Relaxed structures from a DFT study of the aqueous cleavage of the Si-O bond of Si(OSiH3)2(CH3)-OSiH3 (a cluster model of a low-k organosilicate) by NH2O⁻; 3 further explicit waters

They can include metastable forms and fragments. Learned potentials proposed many of the starting structures.

The reactants' complex (1 C, 20 H, 1 N, 7 O and 4 Si atoms, charge -1, singlet), relaxed in B3LYP-D4 in a continuum of water:
33
pbc="F F F"
C -0.004 -0.456 -3.166
Si 0.025 -0.29 -1.335
O 0.531 1.202 -0.877
Si 0.176 2.802 -1.102
O 1.036 -1.375 -0.649
Si 2.61 -1.853 -0.503
O -1.452 -0.52 -0.683
Si -2.838 -1.412 -0.69
O -0.043 -0.254 2.726
N -1.137 0.616 2.415
O -0.457 -2.591 1.745
O 0.128 3.004 2.667
O 2.026 0.913 1.711
H -0.68 0.289 -3.615
H 1.004 -0.305 -3.585
H -0.353 -1.46 -3.458
H 0.137 3.099 -2.554
H -1.14 3.117 -0.5
H 1.243 3.593 -0.453
H 2.866 -2.954 -1.462
H 3.517 -0.72 -0.801
H 2.827 -2.337 0.877
H -2.527 -2.843 -0.919
H -3.726 -0.924 -1.772
H -3.506 -1.236 0.618
H -1.918 0.361 3.028
H -1.454 0.387 1.465
H -0.11 -2.502 0.845
H -0.3 -1.658 2.149
H 0.992 2.651 2.39
H -0.457 2.183 2.581
H 1.219 0.429 2.12
H 1.763 1.046 0.786

The products' complex (1 C, 20 H, 1 N, 7 O and 4 Si atoms, charge -1, singlet), relaxed in B3LYP-D4 in a continuum of water:
33
pbc="F F F"
C 1.611 1.831 1.682
Si 1.313 0.062 1.305
O 2.305 -0.921 2.156
Si 3.127 -2.347 2.073
O -0.23 -0.363 1.619
Si -1.253 -1.614 1.929
O -1.885 1.176 -1.546
Si -2.585 1.674 -0.185
O 1.617 -0.157 -0.32
N 1.391 -1.539 -0.705
O -1.239 -1.298 -2.163
O -2.881 1.794 -3.911
O 0.646 1.827 -2.084
H 1.429 2.026 2.751
H 2.65 2.11 1.45
H 0.935 2.47 1.094
H 2.191 -3.492 1.997
H 3.934 -2.455 3.312
H 4.03 -2.358 0.898
H -1.869 -2.095 0.674
H -0.507 -2.725 2.569
H -2.307 -1.135 2.852
H -3.748 2.583 -0.446
H -3.129 0.551 0.641
H -1.661 2.44 0.706
H 0.548 -1.504 -1.297
H 2.179 -1.753 -1.321
H -1.502 -0.361 -1.906
H -1.121 -1.264 -3.123
H -2.277 2.457 -4.275
H -2.505 1.579 -3.003
H 1.108 1.165 -1.532
H -0.316 1.636 -1.892

An intermediate (1 C, 20 H, 1 N, 7 O and 4 Si atoms, charge -1, singlet), relaxed in B3LYP-D4 in a continuum of water:
33
pbc="F F F"
C -0.953 0.209 -1.793
Si 0.252 -0.12 -0.39
O 1.453 0.985 0.041
Si 3.052 1.019 -0.334
O 1.415 -0.99 -1.438
Si 1.675 -1.487 -2.956
O 0.12 -1.477 0.605
Si 0.901 -2.92 0.554
O -0.896 0.758 0.75
N -0.496 0.901 2.111
O -3.285 -0.494 0.978
O -2.392 2.537 3.238
O -2.228 3.108 0.389
H -1.846 0.777 -1.502
H -1.282 -0.749 -2.228
H -0.44 0.765 -2.596
H 3.615 2.204 0.367
H 3.782 -0.18 0.147
H 3.304 1.194 -1.786
H 2.963 -2.23 -3.015
H 1.762 -0.351 -3.916
H 0.602 -2.397 -3.446
H 0.382 -3.712 1.7
H 2.369 -2.787 0.723
H 0.621 -3.687 -0.685
H 0.438 1.326 2.091
H -0.357 -0.048 2.475
H -2.409 -0.04 0.866
H -3.061 -1.433 1.048
H -1.7 1.891 2.894
H -3.179 1.996 3.402
H -1.716 2.261 0.372
H -2.467 3.172 1.334

A reactant or product on its own (1 C, 11 H, 1 N, 3 O and 3 Si atoms, singlet), relaxed in B3LYP-D4 in a continuum of water:
19
pbc="F F F"
C 0.791 0.635 2.556
Si 0.206 0.18 0.879
O -1.39 -0.292 1.009
N -1.908 -0.671 -0.29
O 1.079 -1.057 0.262
Si 1.14 -2.162 -0.959
O 0.303 1.445 -0.151
Si -0.258 2.082 -1.562
H 0.19 1.461 2.968
H 1.842 0.96 2.514
H 0.722 -0.225 3.241
H -2.744 -0.092 -0.411
H -2.247 -1.629 -0.162
H 0.103 -3.202 -0.762
H 2.481 -2.792 -0.919
H 0.941 -1.502 -2.27
H -0.007 1.153 -2.689
H -1.711 2.359 -1.459
H 0.469 3.351 -1.795
